Relaxed surfaces of Ti8C5 (R-3m)

Miller indices refer to the conventional cell with roughly a = 6.1 Å, c = 14.8 Å. A slab's termination, or an adsorbate's site, needn't be the most stable one. Unless it was free, the lattice is the bulk crystal's, which may come from another functional.

A (0001) slab with C4Ti8 beyond the crystal's formula (14 C and 24 Ti atoms), relaxed in r2SCAN:
38
Lattice="6.121 0 0 -3.0605 5.3009 0 0 0 26.947" pbc="T T F"
Ti 1.561 0.901 7.415
Ti 4.56 0.901 7.415
Ti 0 3.534 7.372
Ti 3.06 3.499 7.415
C 0 1.758 8.479
C -1.538 4.422 8.479
C 1.538 4.422 8.479
C 3.06 1.767 8.552
Ti 0 0 9.657
Ti -1.479 2.68 9.715
Ti 1.479 2.68 9.715
Ti 0 5.241 9.715
C 0 3.534 11.008
Ti 0 1.816 12.3
Ti 3.06 1.767 12.317
Ti -1.488 4.393 12.3
Ti 1.488 4.393 12.3
C 0 0 13.474
C 3.06 0 13.474
C -1.53 2.65 13.474
C 1.53 2.65 13.474
Ti 1.573 0.908 14.647
Ti 4.548 0.908 14.647
Ti 0 3.534 14.63
Ti 3.06 3.485 14.647
C 3.06 1.767 15.939
Ti 3.06 0.059 17.232
Ti 1.582 2.621 17.232
Ti 4.539 2.621 17.232
Ti 0 0 17.29
C 0 3.534 18.395
C 1.522 0.879 18.468
C 4.599 0.879 18.468
C 3.06 3.543 18.468
Ti 0 1.802 19.532
Ti -1.5 4.4 19.532
Ti 1.5 4.4 19.532
Ti 3.06 1.767 19.575

A (0001) slab with CTi8 beyond the crystal's formula (26 C and 48 Ti atoms), relaxed in r2SCAN:
74
Lattice="6.121 0 0 0 10.6018 0 0 0 26.947" pbc="T T F"
Ti 1.626 6.161 7.323
Ti 4.495 6.161 7.323
Ti 1.54 0.872 7.41
Ti 4.581 0.872 7.41
Ti 0 3.578 7.388
Ti 3.06 3.569 7.426
Ti 0 8.825 7.358
Ti 3.06 8.799 7.381
C 0 1.771 8.463
C 3.06 1.77 8.505
C 1.52 4.452 8.508
C 4.601 4.452 8.508
C 3.06 7.061 8.533
C 1.518 9.7 8.485
C 4.603 9.7 8.485
Ti 0 10.583 9.649
Ti 1.481 2.681 9.698
Ti 4.639 2.681 9.698
Ti 3.06 5.316 9.667
Ti 1.61 8.006 9.741
Ti 4.511 8.006 9.741
Ti 3.06 10.544 9.699
Ti 0 5.207 9.755
C 0 3.538 10.999
C 3.06 8.832 11.002
Ti 0 1.821 12.295
Ti 3.06 1.767 12.316
Ti 1.493 4.391 12.306
Ti 4.628 4.391 12.306
Ti 0 7.067 12.31
Ti 3.06 7.11 12.312
Ti 1.576 9.698 12.302
Ti 4.545 9.698 12.302
C 0 0 13.467
C 3.06 0.003 13.475
C 1.53 2.65 13.474
C 4.591 2.65 13.474
C 0 5.298 13.472
C 3.06 5.301 13.48
C 1.53 7.951 13.474
C 4.591 7.951 13.474
Ti 1.568 0.91 14.641
Ti 4.553 0.91 14.641
Ti 0 3.534 14.631
Ti 1.485 6.205 14.645
Ti 4.636 6.205 14.645
Ti 0 8.792 14.635
Ti 3.06 8.836 14.637
Ti 3.06 3.48 14.652
C 3.06 1.763 15.948
C 0 7.071 15.945
Ti 3.06 0.094 17.192
Ti 1.579 2.62 17.249
Ti 4.542 2.62 17.249
Ti 0 5.359 17.248
Ti 1.45 7.897 17.206
Ti 4.671 7.897 17.206
Ti 3.06 5.32 17.298
Ti 0 10.586 17.28
C 1.54 0.849 18.439
C 4.581 0.849 18.439
C 0 3.531 18.442
C 0 8.842 18.414
C 3.06 3.53 18.484
C 1.542 6.202 18.462
C 4.579 6.202 18.462
Ti 0 1.732 19.521
Ti 1.52 4.429 19.537
Ti 4.601 4.429 19.537
Ti 3.06 1.723 19.559
Ti 0 7.103 19.566
Ti 3.06 7.077 19.589
Ti 1.434 9.742 19.624
Ti 4.687 9.742 19.624

A (0001) slab with C2Ti8 beyond the crystal's formula (12 C and 24 Ti atoms), relaxed in r2SCAN:
36
Lattice="6.121 0 0 -3.0605 5.3009 0 0 0 26.947" pbc="T T F"
Ti 1.434 0.828 7.329
Ti 4.687 0.828 7.329
Ti 3.06 3.645 7.329
Ti 0 3.534 7.396
C 0 1.764 8.514
C -1.533 4.419 8.514
C 1.533 4.419 8.514
Ti 0 0 9.662
Ti -1.451 2.696 9.735
Ti 1.451 2.696 9.735
Ti 0 5.209 9.735
C 0 3.534 10.998
Ti 0 1.814 12.307
Ti 3.06 1.767 12.306
Ti -1.49 4.394 12.307
Ti 1.49 4.394 12.307
C 0 0 13.474
C 3.06 0 13.474
C -1.53 2.65 13.474
C 1.53 2.65 13.474
Ti 1.571 0.907 14.64
Ti 4.55 0.907 14.64
Ti 0 3.534 14.641
Ti 3.06 3.487 14.64
C 3.06 1.767 15.949
Ti 3.06 0.092 17.212
Ti 1.61 2.605 17.212
Ti 4.511 2.605 17.212
Ti 0 0 17.285
C 1.528 0.882 18.433
C 4.593 0.882 18.433
C 3.06 3.537 18.433
Ti 0 1.656 19.618
Ti 3.06 1.767 19.551
Ti -1.627 4.473 19.618
Ti 1.627 4.473 19.618
